Relaxed crystal structures

CuSi2P3 (Cc), relaxed in r2SCAN+rVV10:
{"group": "Cc", "cell": {"a": 6.369, "b": 11.078, "c": 6.375, "beta": 109.07}, "sites": [["Cu", "4a", 0, 0.086, 0], ["Si", "4a", 0.0054, 0.249, 0.4971], ["Si", "4a", 0.4833, 0.0823, 0.4957], ["P", "4a", 0.1172, 0.0828, 0.3727], ["P", "4a", 0.1245, 0.2526, 0.877], ["P", "4a", 0.127, 0.4183, 0.3739]]}

Li2SnSe3 (Cc), relaxed in r2SCAN+rVV10:
{"group": "Cc", "cell": {"a": 7.14, "b": 12.56, "c": 7.081, "beta": 107.52}, "sites": [["Li", "4a", 0, 0.0882, 0], ["Li", "4a", 0.0229, 0.2472, 0.5049], ["Sn", "4a", 0.0351, 0.4121, 0.0263], ["Se", "4a", 0.3905, 0.0826, 0.1402], ["Se", "4a", 0.3893, 0.2466, 0.6375], ["Se", "4a", 0.3993, 0.4179, 0.1272]]}

Na2SiS3 (Cc), relaxed in r2SCAN+rVV10:
{"group": "Cc", "cell": {"a": 6.281, "b": 14.536, "c": 5.74, "beta": 88.64}, "sites": [["Na", "4a", 0, 0.0975, 0], ["Na", "4a", -0.0171, 0.2617, 0.5396], ["Si", "4a", 0.0625, 0.4218, -0.0208], ["S", "4a", 0.3902, 0.4166, -0.0005], ["S", "4a", 0.4185, 0.2042, 0.5641], ["S", "4a", 0.4367, 0.0491, 0.136]]}

Li2GeS3 (Cc), relaxed in r2SCAN+rVV10:
{"group": "Cc", "cell": {"a": 6.556, "b": 11.851, "c": 6.391, "beta": 104.97}, "sites": [["Li", "4a", 0, 0.0922, 0], ["Li", "4a", 0.0161, 0.2497, 0.5059], ["Ge", "4a", 0.0335, 0.4167, 0.0284], ["S", "4a", 0.3989, 0.0729, 0.1578], ["S", "4a", 0.3907, 0.2323, 0.626], ["S", "4a", 0.3741, 0.4191, 0.1123]]}
